Relaxed structures from a DFT study of an O vacancy near the interface of monoclinic ZrO2(001) on amorphous SiO2

They can include metastable forms and reference structures, such as a clean host or a free molecule. Learned potentials proposed many of the starting structures, and made any amorphous part.

A periodic cell (O177Si39Zr50, charge +1, net moment 1 μB), relaxed in HSE06:
266
Lattice="11.5549 0 0 0.1303 11.6515 0 0 0 26.6745" pbc="T T T"
O 0.548 4.126 0.092
O 2.894 8.723 0.122
O 8.034 8.911 0.134
O 3.484 11.433 0.108
O 10.596 1.851 0.155
O 1.193 6.82 0.245
O 6.242 4.197 0.361
O 0.599 9.392 0.531
O 2.809 2.311 0.553
O 9.736 5.354 0.562
O 7.512 0.292 0.664
Zr 5.757 11.499 0.687
O 5.48 7.133 0.778
Zr 3.566 6.847 0.99
Zr 10.093 9.084 1.002
Zr 0.806 2.26 1.268
Zr 7.844 4.523 1.283
Zr 9.199 0.787 1.442
Zr 4.779 3.234 1.42
Zr 0.147 5.643 1.611
Zr 2.43 10.197 1.573
Zr 6.879 8.061 1.689
O 1.209 0.329 1.824
O 3.692 4.959 1.818
O 8.38 2.705 1.874
O 5.969 9.842 1.964
O 10.74 7.422 2.057
O 5.507 1.498 2.408
O 10.198 10.794 2.449
O 7.801 6.231 2.492
O 0.919 3.826 2.584
O 3.309 8.464 2.609
O 10.92 1.765 2.788
O 8.703 8.734 2.768
O 3.911 11.06 2.796
O 6.373 4.061 2.877
O 1.728 6.33 2.853
O 8.169 0.54 3.342
O 3.552 2.89 3.257
O 10.414 5.166 3.264
O 1.259 9.833 3.304
O 5.904 7.635 3.498
Zr 0.216 0.011 3.696
Zr 7.22 2.327 3.719
Zr 2.66 4.672 3.743
Zr 9.59 7.03 3.743
Zr 4.882 9.433 3.776
Zr 3.984 1.081 4.031
Zr 8.737 10.377 4.143
Zr 10.962 3.394 4.19
Zr 6.371 5.762 4.196
Zr 1.791 8.019 4.155
O 1.957 0.803 4.448
O 8.946 3.047 4.553
O 4.382 5.417 4.552
O 11.329 7.623 4.615
O 6.72 10.008 4.621
O 5.905 1.305 5.074
O 1.314 3.679 5.146
O 10.605 10.651 5.084
O 8.276 5.964 5.152
O 3.668 8.332 5.198
O 11.266 1.471 5.389
O 6.677 3.788 5.432
O 9.039 8.433 5.439
O 4.409 10.833 5.36
O 2.11 6.13 5.461
O 3.635 2.091 5.929
O 10.584 4.428 5.999
O 1.384 9.065 5.955
O 8.335 11.365 6.006
O 6.02 6.735 6.082
Zr 1.621 1.753 6.333
Zr 6.302 11.197 6.269
Zr 8.561 4.059 6.386
Zr 3.968 6.42 6.427
Zr 10.954 8.681 6.396
Zr 9.991 0.416 6.752
Zr 5.346 2.816 6.765
Zr 0.784 5.106 6.827
Zr 7.823 7.323 6.823
Zr 3.14 9.731 6.772
O 2.221 11.549 7.094
O 9.06 2.247 7.18
O 4.442 4.606 7.216
O 11.422 6.916 7.291
O 6.243 1.117 7.699
O 10.971 10.364 7.68
O 1.662 3.397 7.755
O 8.65 5.694 7.807
O 4.045 8.038 7.812
O 5.035 10.528 7.901
O 0.135 1.285 7.992
O 7.108 3.662 8.045
O 2.487 5.965 8.089
O 9.432 8.25 8.075
O 2.046 9.381 8.543
O 8.916 0.101 8.569
O 4.295 2.458 8.581
O 11.245 4.749 8.67
O 6.749 7.115 8.699
Zr 1.119 11.209 8.931
Zr 7.995 1.899 8.959
Zr 3.35 4.254 9.04
Zr 10.329 6.569 9.137
Zr 5.692 8.832 9.052
Zr 4.754 0.61 9.319
Zr 0.167 2.925 9.422
Zr 9.463 9.923 9.384
Zr 7.161 5.252 9.492
Zr 2.507 7.621 9.504
O 2.761 0.229 9.701
O 7.443 9.644 9.679
O 9.728 2.45 9.93
O 5.152 4.93 9.923
O 0.546 7.161 9.973
O 11.345 10.229 10.233
O 6.638 0.854 10.288
O 2.03 3.208 10.353
O 9.021 5.424 10.445
O 4.45 7.797 10.441
O 0.497 0.987 10.596
O 7.413 3.316 10.581
O 5.179 10.306 10.559
O 2.876 5.634 10.691
O 9.791 7.969 10.78
O 4.365 1.628 11.089
O 2.131 8.912 11.154
O 9.038 11.02 11.174
O 11.339 3.902 11.301
Zr 2.349 1.21 11.579
O 6.754 6.169 11.575
Zr 7.118 10.552 11.635
Zr 9.294 3.651 11.655
Zr 4.751 5.944 11.707
Zr 6.182 2.219 11.837
Zr 0.117 8.314 11.775
Zr 10.838 11.624 11.88
Zr 3.877 9.542 11.96
Zr 1.568 4.623 12.092
O 7.558 8.816 12.344
O 3.059 11.232 12.379
Zr 8.475 7.095 12.457
O 5.036 3.867 12.552
O 1.477 6.923 12.615
O 11.071 9.91 12.732
O 7.256 0.684 12.916
O 9.693 1.647 12.869
O 2.575 2.902 12.901
O 4.018 7.762 13.045
O 7.676 3.084 13.091
O 9.423 4.981 13.147
O 5.51 10.608 13.126
O 0.691 0.611 13.201
O 10.567 7.11 13.236
O 3.303 5.44 13.33
O 4.8 1.594 13.637
Si 4.031 3.101 13.602
Si 2.729 6.934 13.636
Si 8.295 1.71 13.703
O 0.462 4.821 13.683
Si 10.665 5.622 13.993
Si 5.061 0.05 14.28
O 1.593 9.875 14.299
O 8.155 7.041 14.429
Si 0.831 11.342 14.523
O 3.944 3.542 15.104
O 2.302 7.463 15.104
O 3.942 11.139 15.09
O 10.883 11.077 15.111
O 8.209 1.686 15.323
O 6.151 0.256 15.434
O 10.503 5.411 15.588
Si 1.632 8.862 15.584
O 9.078 9.171 15.656
O 1.522 0.361 15.763
Si 8.332 7.732 15.869
O 0.097 8.732 16.05
Si 10.463 9.851 16.101
Si 6.902 1.387 16.296
Si 2.934 11.192 16.337
O 6.007 2.737 16.512
O 6.881 7.923 16.526
Si 4.612 3.586 16.564
O 2.511 9.657 16.697
O 4.758 5.156 16.889
O 9.148 6.925 17.038
Si 10.369 5.875 17.133
O 3.513 2.941 17.542
O 3.433 0.297 17.598
O 0.19 6.579 17.608
O 10.344 10.429 17.584
O 7.219 0.752 17.743
O 4.652 7.731 17.711
Si 6.149 8.362 17.882
Si 4.23 6.19 18.027
O 6.365 9.953 17.987
O 10.125 4.712 18.274
O 2.649 6.086 18.257
Si 3.083 1.661 18.411
O 1.512 1.657 18.745
Si 7.08 11.166 18.786
Si 1.199 6.437 18.857
Si 10.139 10.712 19.149
O 6.701 7.736 19.284
O 5.011 5.713 19.355
O 8.536 10.803 19.419
O 10.794 0.418 19.519
O 4 1.711 19.72
O 1.267 7.808 19.69
Si 10.805 4.413 19.751
O 0.627 5.266 19.814
Si 0.392 1.475 19.906
O 11.173 2.876 20.037
O 10.822 9.523 20.016
O 6.014 11.504 19.951
Si 6.185 6.474 20.15
O 7.42 5.483 20.4
O 1.824 10.205 20.521
Si 0.708 9.02 20.57
Si 4.839 0.794 20.739
O 9.835 4.841 20.978
O 1.187 0.991 21.256
O 5.813 1.758 21.582
Si 8.374 5.015 21.613
O 5.518 6.868 21.584
Si 2.215 11.327 21.638
O 3.819 11.642 21.595
O 5.269 4.251 22.102
O 0.541 8.585 22.129
O 7.777 3.6 22.206
Si 6.27 3.026 22.443
Si 5.093 5.756 22.679
O 8.36 6.19 22.758
O 1.743 10.7 23.084
O 3.601 5.87 23.23
Si 0.77 9.432 23.485
O 6.082 2.495 23.974
O 6.07 5.915 23.96
Si 7.486 6.651 24.058
O 10.904 9.924 24.063
O 7.244 8.226 24.326
O 10.227 0.712 24.447
O 11.332 3.011 24.523
O 1.741 4.688 24.458
O 8.391 10.49 24.584
O 3.556 1.464 24.683
Si 3.25 5.192 24.661
O 1.356 8.497 24.673
O 10.831 5.542 24.856
Si 9.915 10.866 24.897
Si 4.841 2.453 24.983
O 4.186 3.92 25.053
Si 0.353 4.387 25.154
Si 11.194 1.633 25.308
O 8.252 6.076 25.374
Si 7.389 9.475 25.363
O 1.145 1.104 25.77
O 3.458 6.228 25.832
O 6.057 10.262 25.81
Si 9.787 6.255 25.858
Si 2.784 1.116 26.067
O 10.235 7.765 26.111
Si 1.396 8.299 26.27
O 5.266 1.857 26.452
O 10.051 10.854 26.522

A periodic cell (O177Si39Zr50), relaxed in HSE06:
266
Lattice="11.5549 0 0 0.1303 11.6515 0 0 0 26.6745" pbc="T T T"
O 0.555 4.125 0.095
O 2.901 8.719 0.128
O 8.034 8.906 0.131
O 3.501 11.431 0.117
O 10.615 1.845 0.156
O 1.194 6.818 0.242
O 6.248 4.194 0.358
O 2.814 2.31 0.544
O 0.605 9.391 0.536
O 9.739 5.354 0.557
O 7.525 0.286 0.654
Zr 5.77 11.499 0.698
O 5.471 7.121 0.799
Zr 3.557 6.837 1.015
Zr 10.097 9.082 1.012
Zr 0.817 2.256 1.278
Zr 7.849 4.517 1.288
Zr 9.205 0.792 1.447
Zr 4.792 3.225 1.428
Zr 0.147 5.642 1.621
Zr 2.446 10.191 1.589
Zr 6.877 8.058 1.697
O 1.227 0.329 1.826
O 3.692 4.94 1.812
O 8.397 2.706 1.861
O 5.957 9.836 1.95
O 10.743 7.42 2.053
O 5.511 1.475 2.389
O 10.206 10.79 2.441
O 7.802 6.226 2.486
O 0.921 3.823 2.586
O 3.317 8.454 2.612
O 10.931 1.759 2.79
O 1.743 6.324 2.841
O 8.707 8.732 2.761
O 3.912 11.047 2.828
O 6.374 4.045 2.874
O 8.188 0.552 3.331
O 3.562 2.875 3.26
O 10.418 5.167 3.26
O 1.262 9.825 3.3
O 5.925 7.64 3.513
Zr 0.231 0.01 3.704
Zr 7.218 2.32 3.742
Zr 2.665 4.658 3.746
Zr 9.584 7.033 3.756
Zr 4.894 9.428 3.8
Zr 4.014 1.074 4.057
Zr 8.748 10.387 4.142
Zr 10.957 3.394 4.197
Zr 6.381 5.75 4.205
Zr 1.794 8.012 4.161
O 1.966 0.784 4.46
O 4.38 5.418 4.533
O 8.947 3.056 4.556
O 11.331 7.614 4.614
O 6.738 10.039 4.578
O 5.898 1.355 5.057
O 1.314 3.675 5.145
O 8.28 5.982 5.138
O 10.623 10.659 5.078
O 3.663 8.324 5.194
O 11.268 1.479 5.388
O 6.684 3.812 5.437
O 9.051 8.454 5.433
O 4.45 10.803 5.401
O 2.109 6.122 5.453
O 3.625 2.082 5.935
O 1.382 9.062 5.949
O 10.585 4.439 5.993
O 8.352 11.383 5.988
O 6.012 6.693 6.085
Zr 1.621 1.744 6.337
Zr 8.556 4.094 6.395
Zr 3.972 6.405 6.427
Zr 10.954 8.681 6.399
Zr 6.351 11.022 6.369
Zr 9.988 0.427 6.747
Zr 5.364 2.772 6.746
Zr 0.787 5.104 6.825
Zr 7.769 7.413 6.838
Zr 3.142 9.724 6.779
O 2.201 11.54 7.095
O 9.065 2.266 7.182
O 4.428 4.578 7.192
O 11.432 6.914 7.289
O 6.251 1.072 7.693
O 10.962 10.373 7.673
O 1.658 3.391 7.755
O 8.631 5.711 7.816
O 4.016 8.026 7.81
O 0.13 1.286 7.997
O 7.098 3.654 8.039
O 4.935 10.564 7.96
O 2.486 5.951 8.083
O 9.452 8.25 8.083
O 2.023 9.376 8.54
O 8.906 0.106 8.564
O 4.306 2.447 8.573
O 11.237 4.743 8.663
O 6.742 7.117 8.71
Zr 7.986 1.902 8.95
Zr 1.113 11.203 8.93
Zr 3.358 4.24 9.022
Zr 5.725 8.865 9.002
Zr 10.324 6.568 9.127
Zr 4.751 0.604 9.322
Zr 0.163 2.923 9.418
Zr 9.444 9.93 9.373
Zr 7.166 5.261 9.471
Zr 2.514 7.619 9.491
O 2.746 0.236 9.711
O 7.451 9.631 9.743
O 9.723 2.449 9.935
O 5.152 4.937 9.906
O 0.541 7.16 9.969
O 11.326 10.226 10.228
O 6.636 0.862 10.291
O 2.027 3.202 10.349
O 9.021 5.425 10.449
O 4.433 7.789 10.437
O 0.487 0.987 10.602
O 7.409 3.322 10.576
O 5.186 10.319 10.571
O 2.867 5.624 10.676
O 9.783 7.962 10.79
O 4.357 1.636 11.1
O 2.122 8.928 11.141
O 9.033 11.036 11.18
O 11.339 3.908 11.299
Zr 2.344 1.212 11.577
Zr 9.29 3.658 11.643
O 6.754 6.185 11.572
Zr 4.748 5.973 11.673
Zr 7.116 10.548 11.653
Zr 6.177 2.227 11.828
Zr 0.113 8.321 11.759
Zr 3.868 9.55 11.938
Zr 10.829 11.627 11.876
Zr 1.57 4.626 12.074
Zr 8.477 7.099 12.449
O 7.582 8.829 12.398
O 3.053 11.239 12.39
O 5.037 3.874 12.541
O 1.476 6.938 12.602
O 11.079 9.916 12.733
O 7.245 0.692 12.925
O 9.69 1.648 12.877
O 2.571 2.912 12.902
O 4.013 7.789 13.048
O 7.674 3.093 13.086
O 9.433 4.978 13.147
O 5.501 10.609 13.138
O 0.678 0.619 13.213
O 10.569 7.118 13.243
O 3.308 5.456 13.311
O 4.796 1.605 13.646
Si 4.032 3.114 13.589
Si 2.729 6.946 13.62
Si 8.289 1.719 13.698
O 0.477 4.834 13.68
Si 10.674 5.626 13.984
Si 5.05 0.059 14.277
O 1.586 9.879 14.305
O 8.154 7.017 14.436
Si 0.816 11.341 14.523
O 3.951 3.567 15.092
O 2.297 7.461 15.098
O 10.869 11.068 15.119
O 3.93 11.161 15.098
O 8.2 1.695 15.322
O 6.139 0.258 15.44
O 10.512 5.408 15.584
Si 1.63 8.859 15.579
O 9.073 9.155 15.668
O 1.498 0.354 15.777
Si 8.328 7.714 15.866
O 0.097 8.725 16.055
Si 10.459 9.838 16.102
Si 6.896 1.391 16.289
Si 2.918 11.19 16.337
O 6 2.739 16.518
O 6.88 7.913 16.532
Si 4.607 3.589 16.554
O 2.511 9.65 16.696
O 4.756 5.155 16.901
O 9.139 6.907 17.043
Si 10.367 5.866 17.125
O 3.5 2.937 17.522
O 3.411 0.289 17.609
O 0.181 6.577 17.613
O 10.341 10.412 17.59
O 7.221 0.756 17.738
O 4.648 7.734 17.715
Si 6.147 8.362 17.881
Si 4.225 6.193 18.03
O 6.366 9.953 17.985
O 10.129 4.699 18.268
O 2.643 6.09 18.259
Si 3.074 1.664 18.402
O 1.504 1.674 18.747
Si 7.08 11.171 18.779
Si 1.192 6.436 18.858
Si 10.136 10.709 19.15
O 6.693 7.742 19.29
O 5 5.722 19.364
O 8.533 10.807 19.421
O 10.793 0.417 19.512
O 3.996 1.723 19.709
Si 10.801 4.41 19.748
O 1.258 7.806 19.692
O 0.626 5.261 19.814
Si 0.386 1.476 19.905
O 6.01 11.512 19.941
O 11.162 2.873 20.048
O 10.819 9.527 20.029
Si 6.177 6.48 20.155
O 7.412 5.487 20.395
O 1.824 10.204 20.517
Si 0.707 9.019 20.575
Si 4.836 0.805 20.727
O 9.829 4.847 20.969
O 1.183 0.988 21.252
O 5.809 1.77 21.568
Si 8.368 5.021 21.609
O 5.517 6.875 21.59
Si 2.215 11.326 21.634
O 3.818 11.649 21.581
O 5.267 4.26 22.101
O 0.552 8.582 22.133
O 7.773 3.606 22.199
Si 6.265 3.033 22.441
Si 5.093 5.762 22.687
O 8.358 6.199 22.748
O 1.752 10.697 23.078
O 3.603 5.882 23.238
Si 0.778 9.432 23.49
O 6.082 2.491 23.965
O 6.078 5.916 23.96
Si 7.492 6.658 24.058
O 10.909 9.927 24.05
O 7.246 8.231 24.32
O 10.236 0.71 24.447
O 11.351 3.003 24.526
O 1.744 4.694 24.458
O 8.4 10.486 24.578
O 3.563 1.457 24.682
Si 3.252 5.197 24.671
O 1.365 8.503 24.678
O 10.833 5.534 24.854
Si 9.922 10.863 24.898
Si 4.843 2.451 24.983
O 4.191 3.919 25.031
Si 0.359 4.384 25.161
Si 11.211 1.624 25.311
O 8.262 6.078 25.362
Si 7.393 9.478 25.365
O 1.159 1.081 25.759
O 3.465 6.225 25.843
O 6.062 10.27 25.799
Si 9.796 6.256 25.858
Si 2.794 1.107 26.071
O 10.241 7.767 26.102
Si 1.402 8.3 26.279
O 5.275 1.859 26.446
O 10.062 10.847 26.516

A periodic cell (O177Si39Zr50, charge -1, net moment 1 μB), relaxed in HSE06:
266
Lattice="11.5549 0 0 0.1303 11.6515 0 0 0 26.6745" pbc="T T T"
O 0.552 4.125 0.094
O 2.896 8.715 0.129
O 8.031 8.901 0.136
O 3.499 11.427 0.094
O 10.617 1.843 0.151
O 1.184 6.814 0.23
O 6.253 4.197 0.354
O 2.807 2.309 0.531
O 0.599 9.392 0.532
O 9.741 5.358 0.554
O 7.513 0.273 0.672
Zr 5.751 11.491 0.736
O 5.466 7.11 0.826
Zr 3.55 6.839 1.037
Zr 10.095 9.083 1.019
Zr 0.817 2.255 1.28
Zr 7.851 4.518 1.292
Zr 4.799 3.227 1.435
Zr 9.197 0.794 1.45
Zr 0.152 5.644 1.628
Zr 2.456 10.194 1.591
Zr 6.878 8.052 1.717
O 1.228 0.33 1.81
O 8.404 2.71 1.85
O 3.693 4.935 1.801
O 5.959 9.82 1.948
O 10.745 7.42 2.047
O 5.523 1.474 2.387
O 10.206 10.789 2.433
O 7.809 6.22 2.493
O 0.925 3.821 2.584
O 3.328 8.457 2.614
O 10.932 1.76 2.785
O 1.76 6.326 2.826
O 8.714 8.728 2.762
O 3.939 11.059 2.776
O 6.376 4.041 2.872
O 8.21 0.569 3.334
O 3.571 2.88 3.252
O 10.428 5.17 3.261
O 1.273 9.832 3.291
O 5.947 7.641 3.541
Zr 0.237 0.012 3.701
Zr 2.67 4.651 3.747
Zr 7.22 2.32 3.752
Zr 9.589 7.036 3.764
Zr 4.905 9.431 3.829
Zr 4.027 1.06 4.058
Zr 10.96 3.39 4.2
Zr 6.388 5.742 4.217
Zr 1.811 8.02 4.17
Zr 8.759 10.393 4.151
O 1.962 0.803 4.44
O 4.384 5.414 4.525
O 6.748 10.087 4.523
O 8.949 3.066 4.553
O 11.341 7.613 4.607
O 5.903 1.38 5.056
O 1.314 3.675 5.141
O 8.292 5.985 5.139
O 10.655 10.653 5.069
O 3.677 8.281 5.193
O 4.375 10.884 5.336
O 11.265 1.482 5.384
O 6.691 3.819 5.44
O 2.109 6.11 5.447
O 9.062 8.458 5.432
O 3.623 2.092 5.93
O 1.406 9.051 5.948
O 10.587 4.437 5.994
O 8.383 11.354 5.987
O 6.021 6.66 6.098
Zr 1.628 1.732 6.334
Zr 8.558 4.101 6.396
Zr 3.974 6.4 6.426
Zr 10.982 8.685 6.393
Zr 6.328 10.951 6.366
Zr 9.984 0.422 6.737
Zr 5.366 2.756 6.744
Zr 0.793 5.1 6.82
Zr 7.765 7.433 6.84
Zr 3.221 9.726 6.767
O 2.207 11.542 7.091
O 9.06 2.267 7.18
O 4.425 4.569 7.192
O 11.435 6.907 7.284
O 6.242 1.071 7.714
O 10.965 10.371 7.666
O 1.656 3.387 7.753
O 8.631 5.715 7.818
O 4.018 7.997 7.829
O 0.133 1.285 7.998
O 7.097 3.658 8.038
O 4.879 10.581 7.999
O 2.478 5.944 8.08
O 9.464 8.245 8.09
O 2.031 9.37 8.53
O 8.912 0.11 8.569
O 4.293 2.445 8.572
O 11.233 4.737 8.662
O 6.744 7.122 8.713
Zr 7.974 1.896 8.938
Zr 1.125 11.189 8.911
Zr 3.355 4.234 9.011
Zr 5.731 8.874 8.987
Zr 10.327 6.564 9.12
Zr 4.763 0.605 9.317
Zr 0.161 2.914 9.408
Zr 9.432 9.934 9.359
Zr 7.166 5.263 9.46
Zr 2.516 7.624 9.474
O 2.746 0.234 9.718
O 7.459 9.602 9.785
O 9.72 2.448 9.935
O 5.152 4.943 9.903
O 0.54 7.164 9.963
O 11.318 10.216 10.22
O 6.644 0.854 10.305
O 2.022 3.197 10.349
O 9.016 5.42 10.448
O 4.43 7.788 10.445
O 0.486 0.982 10.599
O 7.403 3.321 10.572
O 5.197 10.316 10.58
O 2.864 5.616 10.674
O 9.782 7.944 10.805
O 4.36 1.64 11.106
O 2.118 8.937 11.135
O 9.033 11.037 11.184
O 11.338 3.91 11.299
Zr 2.347 1.209 11.565
Zr 9.289 3.66 11.631
O 6.754 6.196 11.576
Zr 4.748 5.983 11.658
Zr 0.112 8.324 11.747
Zr 7.121 10.538 11.663
Zr 6.18 2.225 11.825
Zr 3.862 9.554 11.929
Zr 10.83 11.625 11.861
Zr 1.571 4.623 12.062
Zr 8.482 7.098 12.445
O 7.606 8.833 12.44
O 3.057 11.245 12.403
O 5.041 3.873 12.543
O 1.474 6.944 12.595
O 11.091 9.921 12.734
O 7.243 0.69 12.937
O 9.693 1.642 12.881
O 2.571 2.912 12.9
O 7.679 3.094 13.085
O 9.441 4.977 13.145
O 4.005 7.808 13.059
O 5.502 10.603 13.148
O 0.672 0.62 13.215
O 3.311 5.465 13.304
O 10.572 7.123 13.258
Si 4.032 3.113 13.581
Si 2.726 6.95 13.612
O 4.795 1.605 13.656
Si 8.292 1.719 13.694
O 0.487 4.839 13.682
Si 10.681 5.626 13.98
Si 5.047 0.058 14.276
O 1.583 9.876 14.309
O 8.155 6.999 14.447
Si 0.806 11.335 14.515
O 3.949 3.572 15.086
O 2.289 7.454 15.097
O 10.862 11.061 15.122
O 3.928 11.164 15.105
O 8.197 1.699 15.323
O 6.133 0.256 15.447
O 10.515 5.399 15.585
Si 1.626 8.852 15.578
O 9.069 9.148 15.682
O 1.486 0.345 15.778
Si 8.327 7.701 15.868
O 11.65 8.721 16.064
Si 10.456 9.832 16.104
Si 6.893 1.392 16.284
Si 2.908 11.185 16.334
O 5.995 2.739 16.522
Si 4.601 3.587 16.546
O 6.881 7.904 16.544
O 2.508 9.643 16.697
O 4.749 5.152 16.905
Si 10.368 5.858 17.121
O 9.139 6.899 17.05
O 3.492 2.933 17.513
O 3.393 0.282 17.614
O 0.18 6.57 17.615
O 10.341 10.411 17.594
O 7.22 0.759 17.737
O 4.645 7.733 17.719
Si 6.145 8.362 17.885
Si 4.222 6.192 18.032
O 6.363 9.954 17.987
O 10.131 4.693 18.27
O 2.642 6.089 18.27
Si 3.066 1.663 18.397
O 1.497 1.683 18.748
Si 7.077 11.175 18.776
Si 1.188 6.437 18.861
Si 10.133 10.712 19.15
O 6.685 7.749 19.299
O 4.998 5.722 19.366
O 8.529 10.81 19.421
O 10.787 0.422 19.513
O 3.991 1.726 19.703
O 1.25 7.809 19.691
Si 10.797 4.412 19.753
O 0.621 5.264 19.821
Si 0.382 1.48 19.907
O 6.008 11.519 19.938
O 10.815 9.533 20.035
O 11.159 2.876 20.057
Si 6.17 6.483 20.161
O 7.408 5.492 20.396
O 1.822 10.207 20.514
Si 0.703 9.023 20.578
Si 4.833 0.812 20.724
O 9.822 4.852 20.97
O 1.181 0.989 21.251
O 3.685 0.001 21.575
O 5.804 1.781 21.562
Si 8.362 5.03 21.614
O 5.507 6.878 21.593
Si 2.213 11.327 21.634
O 5.261 4.267 22.101
O 0.553 8.584 22.133
O 7.767 3.613 22.2
Si 6.258 3.039 22.445
Si 5.087 5.767 22.696
O 8.352 6.212 22.745
O 1.752 10.697 23.075
O 3.598 5.891 23.245
Si 0.773 9.435 23.494
O 6.078 2.493 23.964
O 6.08 5.917 23.959
O 10.902 9.935 24.037
Si 7.491 6.668 24.064
O 7.235 8.237 24.327
O 10.228 0.713 24.443
O 11.35 3.004 24.523
O 1.743 4.697 24.46
O 8.394 10.483 24.578
O 3.563 1.465 24.674
Si 3.249 5.204 24.683
O 1.361 8.508 24.677
O 10.831 5.534 24.849
Si 9.915 10.865 24.898
Si 4.841 2.455 24.991
O 4.194 3.926 25.022
Si 0.357 4.385 25.164
Si 11.209 1.623 25.309
O 8.267 6.08 25.357
Si 7.384 9.484 25.381
O 1.157 1.071 25.734
O 3.466 6.232 25.85
O 6.056 10.274 25.809
Si 9.799 6.262 25.859
Si 2.789 1.106 26.061
O 10.239 7.774 26.091
Si 1.397 8.3 26.282
O 5.272 1.864 26.449
O 10.059 10.846 26.511
